Relaxed structures from a DFT study of the Ta adatom on Si-terminated C40 TaSi2(10-11)

They can include metastable forms and reference structures, such as a clean host or a free molecule. Learned potentials proposed many of the starting structures, and made any amorphous part.

A slab (Si85Ta36), relaxed in r2SCAN with the first 55 atoms held:
121
Lattice="11.9415 -7.7528 0 11.9415 7.7528 0 0 0 24" pbc="T T F"
Ta 8.359 -5.366 6.5
Ta 13.136 -5.366 6.5
Si 1.253 -0.216 6.529
Si 6.03 -0.216 6.529
Si 10.806 -0.216 6.529
Si 15.583 -0.216 6.529
Si 20.36 -0.216 6.529
Ta 5.971 2.387 6.5
Ta 10.747 2.387 6.5
Ta 15.524 2.387 6.5
Si 7.165 -3.113 7.025
Si 11.941 -3.113 7.025
Si 16.718 -3.113 7.025
Si 9.553 4.639 7.025
Si 14.33 4.639 7.025
Si 3.523 -0.915 7.637
Si 8.3 -0.915 7.637
Si 13.077 -0.915 7.637
Si 17.853 -0.915 7.637
Si 10.688 6.838 7.637
Si 10.688 -6.12 7.695
Si 3.523 1.633 7.695
Si 8.3 1.633 7.695
Si 13.077 1.633 7.695
Si 17.853 1.633 7.695
Si 9.553 -3.922 8.307
Si 14.33 -3.922 8.307
Si 7.165 3.831 8.307
Si 11.941 3.831 8.307
Si 16.718 3.831 8.307
Si 13.195 -6.82 8.803
Ta 5.971 -1.669 8.832
Ta 10.747 -1.669 8.832
Ta 15.524 -1.669 8.832
Ta 20.301 -1.669 8.832
Si 6.03 0.933 8.803
Si 10.806 0.933 8.803
Si 15.583 0.933 8.803
Si 20.36 0.933 8.803
Ta 13.136 6.084 8.832
Ta 7.165 -4.621 9.415
Ta 11.941 -4.621 9.415
Ta 16.718 -4.621 9.415
Ta 9.553 3.132 9.415
Ta 14.33 3.131 9.415
Si 8.418 -2.423 10.027
Si 13.195 -2.423 10.027
Si 17.971 -2.423 10.027
Ta 3.583 0.179 9.999
Ta 8.359 0.179 9.999
Ta 13.136 0.179 9.999
Ta 17.912 0.179 9.999
Ta 22.689 0.179 9.999
Si 10.807 5.33 10.027
Si 15.583 5.33 10.027
Si 9.553 -5.315 10.495
Si 14.306 -5.296 10.541
Si 7.168 2.448 10.493
Si 11.941 2.439 10.495
Si 16.715 2.434 10.492
Si 5.915 -3.13 11.123
Si 10.68 -3.095 11.112
Si 8.322 4.632 11.142
Si 13.098 4.623 11.142
Si 15.464 -3.119 11.157
Si 1.132 -0.611 11.211
Si 5.921 -0.596 11.213
Si 10.692 -0.559 11.187
Si 15.453 -0.578 11.197
Si 20.245 -0.593 11.206
Si 11.97 -6.14 11.833
Si 4.77 1.601 11.841
Si 9.537 1.632 11.838
Si 14.3 1.613 11.848
Si 19.086 1.606 11.838
Ta 8.364 -3.893 12.281
Ta 10.797 3.848 12.311
Ta 15.558 3.836 12.299
Ta 6.008 3.851 12.323
Si 3.637 -1.302 12.412
Si 8.368 -1.26 12.384
Si 17.988 -1.268 12.394
Si 10.789 6.465 12.393
Ta 13.165 -3.874 12.48
Si 13.17 -1.287 12.454
Ta 2.384 0.932 12.946
Ta 7.154 1.014 12.896
Ta 11.909 0.974 12.93
Ta 16.695 0.977 12.906
Ta 21.46 0.96 12.936
Si 10.74 -4.584 13.269
Ta 10.682 -2.003 13.429
Si 17.96 3.164 13.428
Si 15.581 -4.599 13.515
Ta 6.006 -2.063 13.455
Ta 15.642 -1.995 13.471
Ta 20.35 -2.013 13.472
Si 8.446 3.205 13.458
Si 13.199 3.193 13.462
Ta 13.173 5.736 13.47
Si 11.948 -7.505 13.977
Si 4.909 0.16 14.011
Si 9.534 0.243 14.04
Si 14.351 0.243 14.018
Si 19.104 0.217 14.057
Si 8.356 -2.596 14.638
Si 8.269 -5.088 14.746
Si 18.02 -2.6 14.661
Si 15.478 2.606 14.733
Si 10.804 5.14 14.674
Si 15.564 5.118 14.657
Si 5.983 2.614 14.753
Si 10.714 2.631 14.752
Si 11.835 -3.498 15.074
Si 14.27 -3.253 15.094
Ta 13.281 -5.55 15.202
Si 10.646 -5.99 15.354
Si 8.351 1.803 15.447
Si 13.139 1.791 15.442
Si 17.888 1.786 15.43
Si 3.804 1.615 15.45

A slab (Si85Ta36), relaxed in r2SCAN with the first 55 atoms held:
121
Lattice="11.9415 -7.7528 0 11.9415 7.7528 0 0 0 24" pbc="T T F"
Ta 8.359 -5.366 6.5
Ta 13.136 -5.366 6.5
Si 1.253 -0.216 6.529
Si 6.03 -0.216 6.529
Si 10.806 -0.216 6.529
Si 15.583 -0.216 6.529
Si 20.36 -0.216 6.529
Ta 5.971 2.387 6.5
Ta 10.747 2.387 6.5
Ta 15.524 2.387 6.5
Si 7.165 -3.113 7.025
Si 11.941 -3.113 7.025
Si 16.718 -3.113 7.025
Si 9.553 4.639 7.025
Si 14.33 4.639 7.025
Si 3.523 -0.915 7.637
Si 8.3 -0.915 7.637
Si 13.077 -0.915 7.637
Si 17.853 -0.915 7.637
Si 10.688 6.838 7.637
Si 10.688 -6.12 7.695
Si 3.523 1.633 7.695
Si 8.3 1.633 7.695
Si 13.077 1.633 7.695
Si 17.853 1.633 7.695
Si 9.553 -3.922 8.307
Si 14.33 -3.922 8.307
Si 7.165 3.831 8.307
Si 11.941 3.831 8.307
Si 16.718 3.831 8.307
Si 13.195 -6.82 8.803
Ta 5.971 -1.669 8.832
Ta 10.747 -1.669 8.832
Ta 15.524 -1.669 8.832
Ta 20.301 -1.669 8.832
Si 6.03 0.933 8.803
Si 10.806 0.933 8.803
Si 15.583 0.933 8.803
Si 20.36 0.933 8.803
Ta 13.136 6.084 8.832
Ta 7.165 -4.621 9.415
Ta 11.941 -4.621 9.415
Ta 16.718 -4.621 9.415
Ta 9.553 3.132 9.415
Ta 14.33 3.131 9.415
Si 8.418 -2.423 10.027
Si 13.195 -2.423 10.027
Si 17.971 -2.423 10.027
Ta 3.583 0.179 9.999
Ta 8.359 0.179 9.999
Ta 13.136 0.179 9.999
Ta 17.912 0.179 9.999
Ta 22.689 0.179 9.999
Si 10.807 5.33 10.027
Si 15.583 5.33 10.027
Si 9.541 -5.311 10.511
Si 14.325 -5.319 10.506
Si 11.943 2.442 10.501
Si 16.717 2.433 10.494
Si 7.163 2.46 10.469
Si 5.916 -3.133 11.132
Si 10.695 -3.124 11.14
Si 8.319 4.649 11.138
Si 13.1 4.635 11.148
Si 15.466 -3.13 11.151
Si 1.13 -0.583 11.22
Si 5.901 -0.591 11.21
Si 10.705 -0.591 11.204
Si 15.463 -0.597 11.218
Si 20.236 -0.58 11.216
Si 9.563 1.619 11.831
Si 14.312 1.611 11.84
Si 19.084 1.618 11.848
Si 11.909 -6.145 11.853
Si 4.733 1.623 11.858
Ta 8.376 -3.883 12.333
Ta 13.137 -3.904 12.288
Ta 6.007 3.838 12.328
Ta 10.784 3.85 12.325
Ta 15.561 3.844 12.297
Si 3.621 -1.272 12.414
Si 8.41 -1.274 12.402
Si 13.173 -1.283 12.401
Si 17.941 -1.281 12.413
Si 10.783 6.489 12.403
Ta 2.356 0.981 12.949
Ta 7.165 1.018 12.856
Ta 11.924 0.978 12.916
Ta 16.686 0.981 12.921
Ta 21.447 0.983 12.951
Si 8.418 3.226 13.388
Si 13.218 3.191 13.442
Si 17.966 3.18 13.442
Si 10.806 -4.569 13.455
Si 15.577 -4.554 13.492
Ta 5.978 -2.015 13.45
Ta 10.786 -2.029 13.464
Ta 15.547 -2.03 13.48
Ta 20.324 -2.001 13.477
Ta 13.158 5.742 13.481
Si 9.604 0.223 14.044
Si 14.33 0.212 14.037
Si 11.938 -7.52 14.065
Si 4.754 0.206 14.141
Si 19.092 0.222 14.055
Si 13.069 -5.11 14.731
Si 8.431 -2.606 14.703
Si 13.185 -2.623 14.658
Si 17.948 -2.595 14.672
Si 15.489 2.622 14.739
Si 15.535 5.099 14.653
Si 10.785 5.202 14.652
Si 8.266 -5.133 14.763
Si 5.867 2.573 14.79
Si 10.831 2.624 14.766
Ta 7.171 -0.199 15.185
Si 10.72 -5.954 15.445
Si 13.156 1.789 15.44
Si 17.877 1.792 15.443
Si 8.482 1.987 15.424
Si 3.494 1.81 15.496

A slab (Si85Ta36), relaxed in r2SCAN with the first 55 atoms held:
121
Lattice="11.9415 -7.7528 0 11.9415 7.7528 0 0 0 24" pbc="T T F"
Ta 8.359 -5.366 6.5
Ta 13.136 -5.366 6.5
Si 1.253 -0.216 6.529
Si 6.03 -0.216 6.529
Si 10.806 -0.216 6.529
Si 15.583 -0.216 6.529
Si 20.36 -0.216 6.529
Ta 5.971 2.387 6.5
Ta 10.747 2.387 6.5
Ta 15.524 2.387 6.5
Si 7.165 -3.113 7.025
Si 11.941 -3.113 7.025
Si 16.718 -3.113 7.025
Si 9.553 4.639 7.025
Si 14.33 4.639 7.025
Si 3.523 -0.915 7.637
Si 8.3 -0.915 7.637
Si 13.077 -0.915 7.637
Si 17.853 -0.915 7.637
Si 10.688 6.838 7.637
Si 10.688 -6.12 7.695
Si 3.523 1.633 7.695
Si 8.3 1.633 7.695
Si 13.077 1.633 7.695
Si 17.853 1.633 7.695
Si 9.553 -3.922 8.307
Si 14.33 -3.922 8.307
Si 7.165 3.831 8.307
Si 11.941 3.831 8.307
Si 16.718 3.831 8.307
Si 13.195 -6.82 8.803
Ta 5.971 -1.669 8.832
Ta 10.747 -1.669 8.832
Ta 15.524 -1.669 8.832
Ta 20.301 -1.669 8.832
Si 6.03 0.933 8.803
Si 10.806 0.933 8.803
Si 15.583 0.933 8.803
Si 20.36 0.933 8.803
Ta 13.136 6.084 8.832
Ta 7.165 -4.621 9.415
Ta 11.941 -4.621 9.415
Ta 16.718 -4.621 9.415
Ta 9.553 3.132 9.415
Ta 14.33 3.131 9.415
Si 8.418 -2.423 10.027
Si 13.195 -2.423 10.027
Si 17.971 -2.423 10.027
Ta 3.583 0.179 9.999
Ta 8.359 0.179 9.999
Ta 13.136 0.179 9.999
Ta 17.912 0.179 9.999
Ta 22.689 0.179 9.999
Si 10.807 5.33 10.027
Si 15.583 5.33 10.027
Si 9.552 -5.313 10.501
Si 14.34 -5.309 10.499
Si 7.14 2.445 10.535
Si 11.943 2.444 10.492
Si 16.717 2.44 10.493
Si 10.689 -3.131 11.137
Si 15.468 -3.097 11.125
Si 8.337 4.634 11.142
Si 13.089 4.636 11.142
Si 5.923 -3.141 11.15
Si 1.151 -0.582 11.225
Si 5.895 -0.621 11.221
Si 10.692 -0.599 11.214
Si 15.451 -0.557 11.176
Si 20.253 -0.597 11.198
Si 11.945 -6.139 11.831
Si 4.792 1.636 11.841
Si 9.552 1.613 11.82
Si 14.298 1.642 11.827
Si 19.077 1.612 11.817
Ta 8.373 -3.939 12.335
Ta 13.151 -3.891 12.284
Ta 15.549 3.85 12.313
Ta 10.775 3.857 12.302
Si 3.614 -1.265 12.426
Si 8.403 -1.32 12.389
Si 13.127 -1.266 12.391
Si 17.987 -1.292 12.381
Si 10.78 6.468 12.399
Ta 6.037 3.884 12.474
Ta 7.186 0.924 12.856
Ta 16.67 0.94 12.932
Ta 11.906 1.004 12.901
Ta 21.496 0.977 12.876
Ta 2.38 1.008 12.974
Si 10.821 -4.587 13.448
Si 15.525 -4.498 13.359
Ta 15.501 -1.926 13.449
Si 17.921 3.16 13.426
Ta 5.998 -2.045 13.488
Ta 10.768 -2.05 13.473
Ta 20.339 -2.039 13.454
Si 8.461 3.149 13.482
Si 13.198 3.206 13.462
Ta 13.146 5.74 13.474
Si 11.944 -7.545 14.032
Si 9.598 0.177 14.012
Si 14.244 0.275 14.014
Si 19.256 0.279 13.965
Si 4.848 0.24 14.077
Si 13.05 -5.095 14.728
Si 8.395 -2.59 14.667
Si 13.149 -2.629 14.668
Si 6.313 2.337 14.749
Si 10.744 2.646 14.738
Si 15.389 2.61 14.712
Si 10.783 5.133 14.672
Si 15.552 5.169 14.657
Si 8.473 -5.182 14.81
Si 17.373 -0.715 15.076
Ta 16.932 -3.415 15.158
Si 10.779 -5.999 15.446
Si 3.66 2.006 15.425
Si 8.525 1.684 15.481
Si 17.642 1.68 15.471
Si 13.098 1.791 15.463

A slab (Si85Ta36), relaxed in r2SCAN with the first 55 atoms held:
121
Lattice="11.9415 -7.7528 0 11.9415 7.7528 0 0 0 24" pbc="T T F"
Ta 8.359 -5.366 6.5
Ta 13.136 -5.366 6.5
Si 1.253 -0.216 6.529
Si 6.03 -0.216 6.529
Si 10.806 -0.216 6.529
Si 15.583 -0.216 6.529
Si 20.36 -0.216 6.529
Ta 5.971 2.387 6.5
Ta 10.747 2.387 6.5
Ta 15.524 2.387 6.5
Si 7.165 -3.113 7.025
Si 11.941 -3.113 7.025
Si 16.718 -3.113 7.025
Si 9.553 4.639 7.025
Si 14.33 4.639 7.025
Si 3.523 -0.915 7.637
Si 8.3 -0.915 7.637
Si 13.077 -0.915 7.637
Si 17.853 -0.915 7.637
Si 10.688 6.838 7.637
Si 10.688 -6.12 7.695
Si 3.523 1.633 7.695
Si 8.3 1.633 7.695
Si 13.077 1.633 7.695
Si 17.853 1.633 7.695
Si 9.553 -3.922 8.307
Si 14.33 -3.922 8.307
Si 7.165 3.831 8.307
Si 11.941 3.831 8.307
Si 16.718 3.831 8.307
Si 13.195 -6.82 8.803
Ta 5.971 -1.669 8.832
Ta 10.747 -1.669 8.832
Ta 15.524 -1.669 8.832
Ta 20.301 -1.669 8.832
Si 6.03 0.933 8.803
Si 10.806 0.933 8.803
Si 15.583 0.933 8.803
Si 20.36 0.933 8.803
Ta 13.136 6.084 8.832
Ta 7.165 -4.621 9.415
Ta 11.941 -4.621 9.415
Ta 16.718 -4.621 9.415
Ta 9.553 3.132 9.415
Ta 14.33 3.131 9.415
Si 8.418 -2.423 10.027
Si 13.195 -2.423 10.027
Si 17.971 -2.423 10.027
Ta 3.583 0.179 9.999
Ta 8.359 0.179 9.999
Ta 13.136 0.179 9.999
Ta 17.912 0.179 9.999
Ta 22.689 0.179 9.999
Si 10.807 5.33 10.027
Si 15.583 5.33 10.027
Si 9.545 -5.312 10.498
Si 14.333 -5.297 10.493
Si 7.165 2.442 10.498
Si 11.945 2.442 10.491
Si 16.709 2.442 10.506
Si 5.925 -3.125 11.145
Si 10.697 -3.117 11.147
Si 8.31 4.624 11.146
Si 15.486 -3.114 11.15
Si 1.147 -0.571 11.226
Si 5.917 -0.591 11.214
Si 10.69 -0.586 11.218
Si 15.46 -0.583 11.217
Si 20.219 -0.589 11.219
Si 13.095 4.648 11.179
Si 11.916 -6.08 11.779
Si 4.76 1.627 11.841
Si 9.544 1.613 11.834
Si 14.302 1.628 11.848
Si 19.062 1.621 11.838
Ta 8.399 -3.915 12.32
Ta 13.18 -3.9 12.328
Ta 6.012 3.84 12.328
Ta 10.79 3.832 12.303
Ta 15.56 3.862 12.33
Si 10.694 6.413 12.332
Si 3.629 -1.26 12.395
Si 8.392 -1.284 12.401
Si 13.158 -1.271 12.417
Si 17.933 -1.272 12.403
Ta 7.17 0.993 12.886
Ta 11.916 0.996 12.934
Ta 16.672 0.988 12.937
Ta 21.438 1 12.913
Ta 2.365 1.019 12.961
Si 8.445 3.188 13.446
Si 13.194 3.219 13.449
Si 10.816 -4.562 13.507
Si 15.589 -4.535 13.487
Ta 6.001 -2.034 13.478
Ta 10.755 -2.021 13.472
Ta 15.539 -2.007 13.477
Ta 20.305 -2.027 13.488
Si 17.971 3.177 13.452
Ta 13.156 5.795 13.541
Si 11.771 -7.58 13.758
Si 4.912 0.205 14.02
Si 9.558 0.215 14.035
Si 14.325 0.237 14.049
Si 19.097 0.216 14.047
Si 8.394 -2.611 14.677
Si 17.929 -2.584 14.656
Si 13.165 -2.53 14.691
Si 10.765 5.12 14.667
Si 15.607 5.156 14.701
Si 8.225 -5.102 14.78
Si 12.985 -4.972 14.756
Si 6.049 2.589 14.777
Si 10.71 2.638 14.754
Si 15.458 2.65 14.766
Si 10.78 -6.172 15.404
Si 3.704 1.704 15.373
Si 8.376 1.776 15.437
Si 13.112 1.81 15.431
Si 17.864 1.762 15.433
Ta 1.458 0.432 15.514

A slab (Si85Ta36), relaxed in r2SCAN with the first 55 atoms held:
121
Lattice="11.9415 -7.7528 0 11.9415 7.7528 0 0 0 24" pbc="T T F"
Ta 8.359 -5.366 6.5
Ta 13.136 -5.366 6.5
Si 1.253 -0.216 6.529
Si 6.03 -0.216 6.529
Si 10.806 -0.216 6.529
Si 15.583 -0.216 6.529
Si 20.36 -0.216 6.529
Ta 5.971 2.387 6.5
Ta 10.747 2.387 6.5
Ta 15.524 2.387 6.5
Si 7.165 -3.113 7.025
Si 11.941 -3.113 7.025
Si 16.718 -3.113 7.025
Si 9.553 4.639 7.025
Si 14.33 4.639 7.025
Si 3.523 -0.915 7.637
Si 8.3 -0.915 7.637
Si 13.077 -0.915 7.637
Si 17.853 -0.915 7.637
Si 10.688 6.838 7.637
Si 10.688 -6.12 7.695
Si 3.523 1.633 7.695
Si 8.3 1.633 7.695
Si 13.077 1.633 7.695
Si 17.853 1.633 7.695
Si 9.553 -3.922 8.307
Si 14.33 -3.922 8.307
Si 7.165 3.831 8.307
Si 11.941 3.831 8.307
Si 16.718 3.831 8.307
Si 13.195 -6.82 8.803
Ta 5.971 -1.669 8.832
Ta 10.747 -1.669 8.832
Ta 15.524 -1.669 8.832
Ta 20.301 -1.669 8.832
Si 6.03 0.933 8.803
Si 10.806 0.933 8.803
Si 15.583 0.933 8.803
Si 20.36 0.933 8.803
Ta 13.136 6.084 8.832
Ta 7.165 -4.621 9.415
Ta 11.941 -4.621 9.415
Ta 16.718 -4.621 9.415
Ta 9.553 3.132 9.415
Ta 14.33 3.131 9.415
Si 8.418 -2.423 10.027
Si 13.195 -2.423 10.027
Si 17.971 -2.423 10.027
Ta 3.583 0.179 9.999
Ta 8.359 0.179 9.999
Ta 13.136 0.179 9.999
Ta 17.912 0.179 9.999
Ta 22.689 0.179 9.999
Si 10.807 5.33 10.027
Si 15.583 5.33 10.027
Si 9.552 -5.312 10.506
Si 14.329 -5.32 10.509
Si 7.162 2.441 10.5
Si 11.945 2.444 10.489
Si 16.721 2.436 10.501
Si 5.931 -3.127 11.142
Si 10.696 -3.11 11.135
Si 15.491 -3.113 11.147
Si 8.317 4.629 11.148
Si 13.1 4.633 11.145
Si 1.122 -0.602 11.206
Si 5.922 -0.598 11.221
Si 10.683 -0.568 11.201
Si 15.465 -0.587 11.215
Si 20.242 -0.591 11.223
Si 11.948 -6.143 11.822
Si 4.759 1.604 11.844
Si 9.524 1.643 11.803
Si 14.319 1.631 11.825
Si 19.089 1.618 11.846
Ta 8.404 -3.89 12.34
Ta 13.171 -3.871 12.325
Ta 6.002 3.844 12.312
Ta 10.794 3.838 12.317
Ta 15.57 3.847 12.307
Si 3.631 -1.29 12.399
Si 8.404 -1.258 12.4
Si 17.927 -1.286 12.418
Si 13.162 -1.245 12.368
Si 10.781 6.48 12.419
Ta 2.373 0.941 12.907
Ta 7.141 1.003 12.927
Ta 11.92 1.011 12.869
Ta 16.687 0.972 12.935
Ta 21.475 0.985 12.938
Si 10.875 -4.597 13.394
Si 15.572 -4.584 13.437
Ta 5.995 -2.043 13.468
Ta 10.743 -2.01 13.495
Ta 15.523 -2.03 13.496
Ta 20.316 -2.023 13.48
Si 8.427 3.198 13.463
Si 13.211 3.201 13.45
Si 17.972 3.172 13.463
Ta 13.169 5.754 13.474
Si 12 -7.438 14.03
Si 4.821 0.196 14.033
Si 9.57 0.28 14.045
Si 14.304 0.236 14.055
Si 19.095 0.203 14.058
Si 13.119 -2.308 14.643
Si 17.948 -2.627 14.677
Si 5.892 2.603 14.736
Si 10.722 2.604 14.746
Si 15.472 2.629 14.75
Si 15.563 5.144 14.658
Si 10.793 5.175 14.653
Si 8.298 -5.187 14.766
Si 8.315 -2.747 14.756
Ta 13.21 -4.885 14.851
Si 10.777 -5.914 15.401
Si 3.605 1.745 15.399
Si 13.102 1.808 15.434
Si 8.36 1.807 15.481
Si 17.89 1.769 15.45
Si 9.951 -1.398 15.889

A slab (Si85Ta36), relaxed in r2SCAN with the first 55 atoms held:
121
Lattice="11.9415 -7.7528 0 11.9415 7.7528 0 0 0 24" pbc="T T F"
Ta 8.359 -5.366 6.5
Ta 13.136 -5.366 6.5
Si 1.253 -0.216 6.529
Si 6.03 -0.216 6.529
Si 10.806 -0.216 6.529
Si 15.583 -0.216 6.529
Si 20.36 -0.216 6.529
Ta 5.971 2.387 6.5
Ta 10.747 2.387 6.5
Ta 15.524 2.387 6.5
Si 7.165 -3.113 7.025
Si 11.941 -3.113 7.025
Si 16.718 -3.113 7.025
Si 9.553 4.639 7.025
Si 14.33 4.639 7.025
Si 3.523 -0.915 7.637
Si 8.3 -0.915 7.637
Si 13.077 -0.915 7.637
Si 17.853 -0.915 7.637
Si 10.688 6.838 7.637
Si 10.688 -6.12 7.695
Si 3.523 1.633 7.695
Si 8.3 1.633 7.695
Si 13.077 1.633 7.695
Si 17.853 1.633 7.695
Si 9.553 -3.922 8.307
Si 14.33 -3.922 8.307
Si 7.165 3.831 8.307
Si 11.941 3.831 8.307
Si 16.718 3.831 8.307
Si 13.195 -6.82 8.803
Ta 5.971 -1.669 8.832
Ta 10.747 -1.669 8.832
Ta 15.524 -1.669 8.832
Ta 20.301 -1.669 8.832
Si 6.03 0.933 8.803
Si 10.806 0.933 8.803
Si 15.583 0.933 8.803
Si 20.36 0.933 8.803
Ta 13.136 6.084 8.832
Ta 7.165 -4.621 9.415
Ta 11.941 -4.621 9.415
Ta 16.718 -4.621 9.415
Ta 9.553 3.132 9.415
Ta 14.33 3.131 9.415
Si 8.418 -2.423 10.027
Si 13.195 -2.423 10.027
Si 17.971 -2.423 10.027
Ta 3.583 0.179 9.999
Ta 8.359 0.179 9.999
Ta 13.136 0.179 9.999
Ta 17.912 0.179 9.999
Ta 22.689 0.179 9.999
Si 10.807 5.33 10.027
Si 15.583 5.33 10.027
Si 9.552 -5.318 10.498
Si 14.334 -5.314 10.511
Si 7.167 2.437 10.509
Si 11.941 2.445 10.497
Si 16.717 2.441 10.493
Si 5.932 -3.127 11.146
Si 10.706 -3.127 11.136
Si 15.472 -3.105 11.143
Si 13.096 4.632 11.148
Si 1.137 -0.587 11.225
Si 5.895 -0.604 11.205
Si 10.696 -0.597 11.212
Si 15.464 -0.568 11.204
Si 20.234 -0.591 11.221
Si 8.325 4.639 11.152
Si 11.921 -6.138 11.846
Si 4.79 1.611 11.813
Si 9.542 1.606 11.842
Si 14.302 1.624 11.839
Si 19.078 1.623 11.839
Ta 8.398 -3.913 12.304
Ta 13.174 -3.897 12.314
Ta 10.779 3.845 12.323
Ta 15.564 3.844 12.304
Ta 6.014 3.861 12.335
Si 3.611 -1.278 12.422
Si 8.41 -1.3 12.406
Si 13.155 -1.264 12.402
Si 17.913 -1.258 12.376
Si 10.764 6.473 12.417
Ta 7.168 0.931 12.892
Ta 2.379 0.994 12.944
Ta 11.922 0.999 12.906
Ta 16.681 1.005 12.916
Ta 21.461 0.975 12.93
Si 10.804 -4.577 13.444
Si 15.665 -4.563 13.43
Ta 6.007 -2.002 13.472
Ta 10.771 -2.039 13.464
Ta 15.505 -2.009 13.492
Ta 20.292 -2.032 13.505
Si 8.413 3.159 13.453
Si 13.206 3.2 13.452
Si 17.974 3.203 13.455
Ta 13.154 5.735 13.486
Si 9.621 0.194 14.027
Si 14.316 0.235 14.048
Si 19.09 0.245 14.041
Si 4.872 0.335 14.006
Si 11.94 -7.536 14.058
Si 17.895 -2.424 14.621
Si 8.303 -5.128 14.747
Si 13.033 -5.099 14.743
Si 8.39 -2.613 14.66
Si 13.131 -2.61 14.663
Si 10.729 2.59 14.749
Si 15.476 2.639 14.744
Si 10.777 5.151 14.665
Si 15.57 5.162 14.662
Ta 6.078 2.712 14.905
Si 10.726 -5.964 15.443
Si 8.448 1.713 15.418
Si 3.571 1.786 15.402
Si 13.116 1.805 15.438
Si 17.886 1.811 15.439
Si 15.998 -3.376 15.808

A slab (Si85Ta36), relaxed in r2SCAN with the first 55 atoms held:
121
Lattice="11.9415 -7.7528 0 11.9415 7.7528 0 0 0 24" pbc="T T F"
Ta 8.359 -5.366 6.5
Ta 13.136 -5.366 6.5
Si 1.253 -0.216 6.529
Si 6.03 -0.216 6.529
Si 10.806 -0.216 6.529
Si 15.583 -0.216 6.529
Si 20.36 -0.216 6.529
Ta 5.971 2.387 6.5
Ta 10.747 2.387 6.5
Ta 15.524 2.387 6.5
Si 7.165 -3.113 7.025
Si 11.941 -3.113 7.025
Si 16.718 -3.113 7.025
Si 9.553 4.639 7.025
Si 14.33 4.639 7.025
Si 3.523 -0.915 7.637
Si 8.3 -0.915 7.637
Si 13.077 -0.915 7.637
Si 17.853 -0.915 7.637
Si 10.688 6.838 7.637
Si 10.688 -6.12 7.695
Si 3.523 1.633 7.695
Si 8.3 1.633 7.695
Si 13.077 1.633 7.695
Si 17.853 1.633 7.695
Si 9.553 -3.922 8.307
Si 14.33 -3.922 8.307
Si 7.165 3.831 8.307
Si 11.941 3.831 8.307
Si 16.718 3.831 8.307
Si 13.195 -6.82 8.803
Ta 5.971 -1.669 8.832
Ta 10.747 -1.669 8.832
Ta 15.524 -1.669 8.832
Ta 20.301 -1.669 8.832
Si 6.03 0.933 8.803
Si 10.806 0.933 8.803
Si 15.583 0.933 8.803
Si 20.36 0.933 8.803
Ta 13.136 6.084 8.832
Ta 7.165 -4.621 9.415
Ta 11.941 -4.621 9.415
Ta 16.718 -4.621 9.415
Ta 9.553 3.132 9.415
Ta 14.33 3.131 9.415
Si 8.418 -2.423 10.027
Si 13.195 -2.423 10.027
Si 17.971 -2.423 10.027
Ta 3.583 0.179 9.999
Ta 8.359 0.179 9.999
Ta 13.136 0.179 9.999
Ta 17.912 0.179 9.999
Ta 22.689 0.179 9.999
Si 10.807 5.33 10.027
Si 15.583 5.33 10.027
Si 9.552 -5.316 10.5
Si 14.325 -5.318 10.499
Si 7.15 2.444 10.525
Si 11.935 2.438 10.505
Si 16.718 2.438 10.497
Si 5.926 -3.12 11.14
Si 10.693 -3.123 11.129
Si 15.477 -3.134 11.119
Si 13.089 4.631 11.138
Si 1.128 -0.593 11.207
Si 5.919 -0.595 11.22
Si 10.691 -0.583 11.21
Si 15.46 -0.572 11.186
Si 20.241 -0.588 11.196
Si 8.302 4.618 11.15
Si 11.905 -6.139 11.843
Si 14.305 1.634 11.821
Si 19.09 1.623 11.831
Si 4.788 1.61 11.9
Si 9.524 1.623 11.871
Ta 8.388 -3.897 12.3
Ta 13.149 -3.889 12.309
Ta 15.564 3.844 12.321
Ta 10.771 3.851 12.307
Si 3.619 -1.276 12.408
Si 8.399 -1.275 12.405
Si 13.19 -1.269 12.402
Si 17.96 -1.262 12.372
Ta 5.992 3.882 12.373
Si 10.798 6.476 12.383
Ta 7.172 0.942 12.931
Ta 2.334 0.957 12.906
Ta 11.938 0.969 12.942
Ta 16.694 0.984 12.882
Ta 21.456 0.965 12.931
Si 15.544 -4.59 13.381
Ta 10.762 -2.03 13.446
Ta 15.555 -2.041 13.45
Ta 20.37 -1.997 13.444
Si 13.2 3.206 13.422
Si 17.976 3.178 13.45
Si 10.778 -4.571 13.453
Ta 6.007 -2.028 13.48
Ta 13.163 5.732 13.466
Si 8.323 3.182 13.552
Si 11.913 -7.567 14.041
Si 4.768 0.212 14.028
Si 9.611 0.22 14.043
Si 19.078 0.213 14.042
Si 14.375 0.216 14.146
Si 10.808 5.131 14.649
Si 13.051 -5.232 14.723
Si 8.285 -5.106 14.745
Si 13.025 -2.794 14.741
Si 8.405 -2.608 14.665
Si 18.247 -2.539 14.729
Si 10.628 2.587 14.737
Si 15.565 5.165 14.659
Si 15.51 2.593 14.765
Si 10.729 -5.987 15.435
Si 3.419 1.762 15.364
Si 17.89 1.782 15.444
Si 13.071 1.861 15.386
Si 8.407 1.714 15.451
Ta 16.221 -3.548 15.594
Si 14.678 -1.547 15.912
